Relaxed structures: Pb3TeO4I2

Films of Pb3TeO4I2 with (010) faces were cut to different thicknesses. Each has the bulk's composition, and bare surfaces. Indices refer to the conventional cell of the ordered crystal (Amm2). The in-plane lattice was held at the bulk's, and all atoms relaxed.

Pb3TeO4I2 (Amm2), relaxed in PBEsol:
{"group": "Amm2", "cell": {"a": 5.693, "b": 5.703, "c": 13.473}, "sites": [["I", "2a", 0, 0, 0.3438], ["I", "2b", 0.5, 0, 0.835], ["O", "8f", 0.2691, 0.2298, 0.0964], ["Pb", "2a", 0, 0, 0.6919], ["Pb", "2a", 0, 0, 0.9972], ["Pb", "2b", 0.5, 0, 0.4947], ["Te", "2b", 0.5, 0, 0.1561]]}

Pb3TeO4I2 (Amm2), relaxed in r2SCAN+rVV10:
{"group": "Amm2", "cell": {"a": 5.707, "b": 5.723, "c": 13.556}, "sites": [["I", "2a", 0, 0, 0.3444], ["I", "2b", 0.5, 0, 0.8352], ["O", "8f", 0.2707, 0.2281, 0.0963], ["Pb", "2a", 0, 0, 0.6906], ["Pb", "2a", 0, 0, 0.9982], ["Pb", "2b", 0.5, 0, 0.4956], ["Te", "2b", 0.5, 0, 0.155]]}

The (010) surface of Pb3TeO4I2 (Amm2), 5.7 Å film, relaxed in HSE06:
20
Lattice="13.9166 0 0 0 5.7113 0 0 0 18.4726" pbc="T T F"
O 5.429 1.534 5.718
O 5.429 4.177 5.718
Pb 6.806 0 6.437
Te 4.796 2.856 6.865
I 2.053 0 7.63
I 9.429 2.856 7.561
O 5.73 1.539 8.315
O 5.73 4.172 8.315
Pb 0.17 2.856 8.92
Pb 11.426 0 9.013
Pb 4.468 0 9.459
Pb 7.128 2.856 9.552
O 12.688 1.539 10.158
O 12.688 4.172 10.158
I 9.011 0 10.843
I 2.471 2.856 10.912
Te 11.754 2.856 11.608
Pb 13.765 0 12.036
O 12.388 1.534 12.754
O 12.388 4.177 12.754

The (010) surface of Pb3TeO4I2 (Amm2), 5.7 Å film, relaxed in PBEsol:
20
Lattice="13.4729 0 0 0 5.6925 0 0 0 18.4726" pbc="T T F"
O 5.233 1.512 5.862
O 5.233 4.181 5.862
Pb 6.612 0 6.696
Te 4.601 2.846 7.019
I 1.978 0 7.697
I 9.165 2.846 7.652
O 5.564 1.509 8.485
O 5.564 4.184 8.485
Pb 0.213 2.846 8.744
Pb 11.019 0 8.819
Pb 4.282 0 9.653
Pb 6.95 2.846 9.729
O 12.3 1.509 9.988
O 12.3 4.184 9.988
I 8.715 0 10.776
I 2.428 2.846 10.82
Te 11.338 2.846 11.453
Pb 13.348 0 11.777
O 11.969 1.512 12.611
O 11.969 4.181 12.611

The (010) surface of Pb3TeO4I2 (Amm2), 5.7 Å film, relaxed in r2SCAN:
20
Lattice="13.818 0 0 0 5.7291 0 0 0 18.4726" pbc="T T F"
O 5.389 1.533 5.78
O 5.389 4.197 5.78
Pb 6.765 0 6.566
Te 4.748 2.865 6.92
I 9.348 2.865 7.606
I 2.055 0 7.655
O 5.699 1.528 8.394
O 5.699 4.201 8.394
Pb 0.164 2.865 8.828
Pb 11.34 0 8.92
Pb 4.431 0 9.552
Pb 7.073 2.865 9.644
O 12.608 1.528 10.079
O 12.608 4.201 10.079
I 8.964 0 10.818
I 2.439 2.865 10.866
Te 11.657 2.865 11.552
Pb 13.674 0 11.907
O 12.298 1.533 12.693
O 12.298 4.197 12.693

The (010) surface of Pb3TeO4I2 (Amm2), 5.7 Å film, relaxed in r2SCAN+rVV10:
20
Lattice="13.5576 0 0 0 5.7073 0 0 0 18.4726" pbc="T T F"
O 5.279 1.522 5.86
O 5.279 4.185 5.86
Pb 6.658 0 6.658
Te 4.639 2.854 7
I 9.186 2.854 7.646
I 2.009 0 7.69
O 5.593 1.52 8.466
O 5.593 4.187 8.466
Pb 0.173 2.854 8.744
Pb 11.119 0 8.834
Pb 4.34 0 9.639
Pb 6.952 2.854 9.728
O 12.372 1.52 10.007
O 12.372 4.187 10.007
I 8.787 0 10.782
I 2.407 2.854 10.827
Te 11.418 2.854 11.472
Pb 13.437 0 11.814
O 12.058 1.522 12.613
O 12.058 4.185 12.613

The (010) surface of Pb3TeO4I2 (Amm2), 8.6 Å film, relaxed in HSE06:
30
Lattice="13.9166 0 0 0 5.7113 0 0 0 21.3242" pbc="T T F"
I 11.116 2.856 6.239
O 5.39 1.536 6.65
O 5.39 4.175 6.65
I 1.183 0 7.25
Pb 6.683 0 7.465
Te 4.768 2.856 7.834
Pb 13.872 2.856 7.776
Pb 11.257 0 8.095
O 5.653 1.54 9.218
O 5.653 4.171 9.218
O 12.539 1.555 9.379
O 12.539 4.156 9.379
Pb 0.148 0 10.662
Pb 4.518 0 10.662
I 9.371 0 10.662
I 1.879 2.856 10.662
Pb 6.896 2.856 10.662
Te 11.763 2.856 10.662
O 12.539 1.555 11.945
O 12.539 4.156 11.945
O 5.653 1.54 12.106
O 5.653 4.171 12.106
Pb 11.257 0 13.229
Te 4.768 2.856 13.49
Pb 13.872 2.856 13.548
Pb 6.683 0 13.859
I 1.183 0 14.074
O 5.39 1.536 14.674
O 5.39 4.175 14.674
I 11.116 2.856 15.085

The (010) surface of Pb3TeO4I2 (Amm2), 8.6 Å film, relaxed in PBEsol:
30
Lattice="13.4729 0 0 0 5.6925 0 0 0 21.3242" pbc="T T F"
I 10.654 2.846 6.316
O 5.276 1.518 6.609
O 5.276 4.175 6.609
I 1.288 0 7.417
Pb 6.548 0 7.542
Te 4.613 2.846 7.786
Pb 13.438 2.846 7.806
Pb 10.788 0 8.086
O 5.482 1.512 9.216
O 5.482 4.18 9.216
O 12.105 1.535 9.366
O 12.105 4.157 9.366
Pb 0.157 0 10.662
Pb 4.316 0 10.662
I 8.971 0 10.662
I 1.853 2.846 10.662
Pb 6.72 2.846 10.662
Te 11.309 2.846 10.662
O 12.105 1.535 11.958
O 12.105 4.157 11.958
O 5.482 1.512 12.108
O 5.482 4.18 12.108
Pb 10.788 0 13.238
Te 4.613 2.846 13.538
Pb 13.438 2.846 13.519
Pb 6.548 0 13.782
I 1.288 0 13.907
O 5.276 1.518 14.715
O 5.276 4.175 14.715
I 10.654 2.846 15.008

The (010) surface of Pb3TeO4I2 (Amm2), 8.6 Å film, relaxed in r2SCAN:
30
Lattice="13.818 0 0 0 5.7291 0 0 0 21.3242" pbc="T T F"
I 10.977 2.865 6.279
O 5.343 1.536 6.632
O 5.343 4.193 6.632
I 1.287 0 7.319
Pb 6.635 0 7.496
Te 4.708 2.865 7.811
Pb 13.789 2.865 7.77
Pb 11.155 0 8.107
O 5.598 1.534 9.219
O 5.598 4.195 9.219
O 12.468 1.556 9.372
O 12.468 4.174 9.372
Pb 0.182 0 10.662
Pb 4.446 0 10.662
I 9.265 0 10.662
I 1.894 2.865 10.662
Pb 6.841 2.865 10.662
Te 11.685 2.865 10.662
O 12.468 1.556 11.952
O 12.468 4.174 11.952
O 5.598 1.534 12.105
O 5.598 4.195 12.105
Pb 11.155 0 13.218
Te 4.708 2.865 13.513
Pb 13.789 2.865 13.554
Pb 6.635 0 13.828
I 1.287 0 14.005
O 5.343 1.536 14.693
O 5.343 4.193 14.693
I 10.977 2.865 15.045

The (010) surface of Pb3TeO4I2 (Amm2), 8.6 Å film, relaxed in r2SCAN+rVV10:
30
Lattice="13.5576 0 0 0 5.7073 0 0 0 21.3242" pbc="T T F"
I 10.675 2.854 6.35
O 5.261 1.527 6.637
O 5.261 4.181 6.637
I 1.397 0 7.423
Pb 6.543 0 7.525
Te 4.608 2.854 7.808
Pb 13.545 2.854 7.788
Pb 10.889 0 8.118
O 5.484 1.525 9.223
O 5.484 4.182 9.223
O 12.228 1.547 9.373
O 12.228 4.16 9.373
Pb 0.203 0 10.662
Pb 4.322 0 10.662
I 9.035 0 10.662
I 1.883 2.854 10.662
Pb 6.726 2.854 10.662
Te 11.442 2.854 10.662
O 12.228 1.547 11.951
O 12.228 4.16 11.951
O 5.484 1.525 12.101
O 5.484 4.182 12.101
Pb 10.889 0 13.206
Te 4.608 2.854 13.516
Pb 13.545 2.854 13.536
Pb 6.543 0 13.799
I 1.397 0 13.901
O 5.261 1.527 14.687
O 5.261 4.181 14.687
I 10.675 2.854 14.974

The (010) surface of Pb3TeO4I2 (Amm2), 11.4 Å film, relaxed in HSE06:
40
Lattice="13.9166 0 0 0 5.7113 0 0 0 24.1758" pbc="T T F"
O 5.157 1.54 6.23
O 5.157 4.172 6.23
I 11.183 2.856 6.567
Pb 6.503 0 6.959
Te 4.536 2.856 7.402
I 1.551 0 7.645
Pb 0.118 2.856 8.208
Pb 11.57 0 8.27
O 5.461 1.537 8.809
O 5.461 4.174 8.809
O 12.718 1.552 9.758
O 12.718 4.159 9.758
Pb 4.3 0 10.092
I 9.193 0 10.126
Pb 6.831 2.856 10.111
I 2.142 2.856 10.734
Pb 0.096 0 11.122
Te 11.888 2.856 11.064
O 5.665 1.56 11.839
O 5.665 4.151 11.839
O 12.623 1.56 12.337
O 12.623 4.151 12.337
Pb 7.054 0 13.054
Te 4.93 2.856 13.112
I 9.1 2.856 13.442
I 2.235 0 14.05
Pb 11.258 0 14.084
Pb 13.789 2.856 14.065
O 5.76 1.552 14.417
O 5.76 4.159 14.417
O 12.419 1.537 15.367
O 12.419 4.174 15.367
Pb 4.612 0 15.906
Pb 7.076 2.856 15.967
I 8.51 0 16.531
Te 11.494 2.856 16.773
Pb 13.461 0 17.217
I 4.225 2.856 17.609
O 12.116 1.54 17.946
O 12.116 4.172 17.946

The (010) surface of Pb3TeO4I2 (Amm2), 11.4 Å film, relaxed in PBEsol:
40
Lattice="13.4729 0 0 0 5.6925 0 0 0 24.1758" pbc="T T F"
O 4.907 1.518 6.287
O 4.907 4.175 6.287
I 10.846 2.846 6.564
Pb 6.276 0 7.092
Te 4.32 2.846 7.487
I 1.589 0 7.746
Pb 11.183 0 8.232
Pb 0.166 2.846 8.172
O 5.305 1.509 8.885
O 5.305 4.184 8.885
O 12.326 1.532 9.694
O 12.326 4.161 9.694
Pb 4.135 0 10.223
I 8.915 0 10.228
Pb 6.669 2.846 10.184
I 2.097 2.846 10.79
Te 11.463 2.846 11.015
Pb 0.158 0 11.06
O 5.471 1.536 11.879
O 5.471 4.157 11.879
O 12.208 1.536 12.297
O 12.208 4.157 12.297
Pb 6.895 0 13.116
Te 4.726 2.846 13.161
I 8.834 2.846 13.386
I 2.179 0 13.947
Pb 10.872 0 13.953
Pb 13.406 2.846 13.991
O 5.589 1.532 14.482
O 5.589 4.161 14.482
O 12.041 1.509 15.291
O 12.041 4.184 15.291
Pb 4.446 0 15.943
Pb 6.902 2.846 16.004
I 8.325 0 16.43
Te 11.056 2.846 16.689
Pb 13.013 0 17.084
I 4.109 2.846 17.612
O 11.643 1.518 17.889
O 11.643 4.175 17.889

The (010) surface of Pb3TeO4I2 (Amm2), 11.4 Å film, relaxed in r2SCAN:
40
Lattice="13.818 0 0 0 5.7291 0 0 0 24.1758" pbc="T T F"
O 5.113 1.538 6.246
O 5.113 4.191 6.246
I 10.962 2.865 6.633
Pb 6.466 0 7.024
Te 4.494 2.865 7.419
I 1.561 0 7.629
Pb 0.107 2.865 8.172
Pb 11.484 0 8.251
O 5.445 1.527 8.841
O 5.445 4.202 8.841
O 12.64 1.553 9.733
O 12.64 4.176 9.733
Pb 4.278 0 10.148
Pb 6.813 2.865 10.131
I 9.154 0 10.17
I 2.132 2.865 10.71
Te 11.795 2.865 11.044
Pb 0.116 0 11.098
O 5.625 1.56 11.851
O 5.625 4.169 11.851
O 12.534 1.56 12.325
O 12.534 4.169 12.325
Pb 7.025 0 13.078
Te 4.886 2.865 13.132
I 9.041 2.865 13.465
I 2.245 0 14.006
Pb 11.187 0 14.028
Pb 13.722 2.865 14.045
O 5.731 1.553 14.443
O 5.731 4.176 14.443
O 12.354 1.527 15.335
O 12.354 4.202 15.335
Pb 4.575 0 15.925
Pb 7.016 2.865 16.004
I 8.47 0 16.547
Te 11.403 2.865 16.757
Pb 13.375 0 17.152
I 4.053 2.865 17.542
O 12.021 1.538 17.929
O 12.021 4.191 17.929
